Relaxed structures: I23 Bi12SiO20(110) on P-4m2 AlGaAs2(112) [zincblende (110)]

2 cells of Bi12SiO20(110) on 3 of AlGaAs2(112), with [001] along [20-1]; the film is strained by −2.6% and −2.8% in the plane and +2.5% along its normal. The learned potential PET-MAD placed the film on the substrate, for up to three pairs of terminations. DFT then relaxed up to 6 Å on each side of the interface, with the rest of the substrate held and the rest of the film rigid, and the same atoms of each slab alone.

The strained slab of I23 Bi12SiO20(110) alone (72 Bi, 120 O and 6 Si atoms), relaxed in r2SCAN+rVV10:
198
Lattice="5.6511 8.0066 0 -11.3021 8.0066 0 0 0 35.84" pbc="T T F"
Bi -0.824 3.237 7.131
Bi -3.65 11.244 7.132
O -2.663 1.922 7.385
O -5.489 9.928 7.385
O -2.257 4.605 7.697
O -5.083 12.612 7.698
O -10.72 7.897 7.992
O -2.244 7.897 7.992
O -8.114 11.558 8.038
O 0.362 11.558 8.038
Bi -4.437 8.239 8.363
Bi 4.039 8.238 8.363
O 0.426 4.392 8.495
Bi -6.262 5.398 8.484
Bi 2.214 5.398 8.484
O -2.4 12.399 8.495
O -0.721 2.066 9.005
Bi -3.502 3.306 8.994
O -3.547 10.074 9.005
Bi -6.328 11.313 8.993
Bi -1.512 6.361 9.188
Bi -4.337 14.368 9.188
O -7.694 7.324 9.323
O 0.783 7.324 9.323
Bi -9.835 9.857 9.599
Bi -1.359 9.856 9.599
O -3.63 5.732 9.689
O -6.455 13.739 9.688
O -5.43 8.168 10.422
O 3.046 8.168 10.422
O -6.056 4.946 10.564
O 2.421 4.946 10.564
Si -7.089 8.093 10.617
Si 1.388 8.092 10.617
O -10.443 8.069 10.689
O -1.966 8.068 10.689
O -7.668 9.617 10.74
O 0.808 9.617 10.739
O 0.822 2.65 11.495
O -2.004 10.657 11.495
Bi -4.35 6.007 11.627
Bi 4.127 6.007 11.627
Bi 0.597 4.834 11.825
Bi -2.228 12.841 11.826
Bi -1.562 2.075 12.017
O -7.436 7.307 12.011
O 1.041 7.306 12.011
Bi -4.387 10.082 12.017
O -3.658 4.06 12.291
O -6.483 12.066 12.291
O -2.015 6.085 12.534
O -4.841 14.092 12.534
Bi -9.964 8.084 12.796
Bi -1.487 8.084 12.796
Bi -7.864 10.721 13.079
Bi 0.613 10.721 13.079
O -3.588 8.531 13.186
O 4.889 8.531 13.186
O -6.487 4.767 13.393
O 1.99 4.767 13.393
O -0.827 3.511 13.474
O -5.979 9.692 13.517
O 2.497 9.692 13.517
O -3.652 11.518 13.474
Bi -6.177 7.613 14.237
Bi 2.3 7.613 14.237
Bi -2.229 4.82 14.301
Bi -5.054 12.827 14.301
O -0.338 5.697 15.025
O -3.163 13.704 15.025
O -4.802 3.575 15.144
O -7.874 8.503 15.065
O 0.603 8.503 15.065
O -7.627 11.581 15.144
O -2.235 7.565 15.354
O -5.06 15.572 15.354
Bi 1.251 4.262 15.467
Bi -1.575 12.268 15.467
Bi -0.521 1.391 15.731
Bi -3.347 9.398 15.731
O -5.066 8.261 16.02
O 3.411 8.261 16.02
O -6.391 6.011 16.218
O 2.085 6.011 16.218
Bi -8.997 7.299 16.532
Bi -0.52 7.299 16.532
O -2.021 3.385 16.562
O -4.847 11.391 16.562
Bi -7.101 10.307 16.715
Bi 1.376 10.307 16.715
Bi -4.284 5.989 16.904
Bi 4.192 5.989 16.904
O -9.238 9.755 17.023
O -0.762 9.755 17.023
O -0.363 0.949 17.901
O -4.789 4.084 17.932
Si -1.443 4.118 17.917
O 0.193 4.134 17.851
O -3.188 8.956 17.901
O -7.614 12.09 17.932
Si -4.269 12.125 17.917
O -2.632 12.141 17.851
O -1.975 5.665 17.98
O -4.801 13.672 17.98
O -4.841 6.642 18.816
O 3.636 6.642 18.816
Bi 1.261 2.055 18.933
Bi -1.565 10.061 18.933
Bi -5.038 8.839 19.123
Bi 3.438 8.839 19.123
O -1.941 3.331 19.273
Bi -7.241 6.052 19.311
Bi 1.236 6.052 19.311
O -4.766 11.337 19.273
O -9.316 8.081 19.62
O -0.839 8.081 19.62
O -7.637 10.088 19.82
O 0.84 10.088 19.82
Bi -4.313 4.081 20.098
Bi -7.139 12.087 20.098
Bi -2.212 6.717 20.38
Bi -5.038 14.724 20.38
O 2.063 4.528 20.487
O -0.762 12.534 20.487
O -0.836 0.763 20.694
O -3.661 8.77 20.694
O -0.328 5.689 20.818
O -6.478 7.515 20.775
O 1.999 7.515 20.775
O -3.154 13.695 20.818
Bi -0.526 3.61 21.538
Bi -3.351 11.616 21.538
Bi -7.88 8.823 21.602
Bi 0.597 8.823 21.602
O -5.989 9.701 22.326
O 2.488 9.701 22.326
O -2.223 4.499 22.366
O -10.453 7.578 22.445
O -1.976 7.578 22.445
O -5.048 12.506 22.366
O -7.886 11.568 22.655
O 0.591 11.568 22.655
Bi -4.4 8.265 22.768
Bi 4.076 8.265 22.768
Bi -6.172 5.395 23.032
Bi 2.304 5.395 23.032
O 0.591 4.238 23.303
O -2.235 12.244 23.303
O -0.754 2.009 23.545
O -3.58 10.015 23.545
Bi -3.323 3.33 23.827
O -7.748 7.532 23.828
O 0.729 7.532 23.828
Bi -6.149 11.337 23.827
Bi -1.444 6.294 24.025
Bi -4.269 14.301 24.025
Bi 1.314 2.006 24.212
Bi -1.512 10.013 24.212
O -3.578 5.772 24.343
O -6.404 13.779 24.343
O -6.032 4.949 25.146
O 2.445 4.949 25.146
O -5.488 8.079 25.088
O 2.989 8.079 25.088
Si -7.118 8.119 25.221
Si 1.359 8.119 25.221
O -10.421 8.052 25.279
O -1.944 8.052 25.279
O -7.594 9.707 25.421
O 0.882 9.707 25.421
O 0.812 2.6 26.148
O -2.014 10.606 26.148
Bi -4.553 6.107 26.244
Bi 3.923 6.107 26.244
O -7.63 7.291 26.515
O 0.847 7.291 26.515
Bi 0.678 4.809 26.646
Bi -2.148 12.815 26.646
Bi -1.524 1.902 26.849
O -3.619 4.122 26.841
Bi -4.349 9.909 26.849
O -6.445 12.129 26.841
O -1.817 5.977 27.345
O -4.642 13.983 27.345
Bi -9.924 8 27.369
Bi -1.448 8 27.369
Bi -7.888 10.676 27.484
Bi 0.589 10.676 27.484
O -3.508 8.317 27.817
O 4.968 8.317 27.817
O -6.108 4.625 27.851
O 2.369 4.625 27.851
O -0.72 3.508 28.133
O -3.546 11.514 28.133
O -3.119 2.234 28.448
O -5.944 10.241 28.448
Bi -2.481 4.411 28.713
Bi -5.306 12.417 28.713
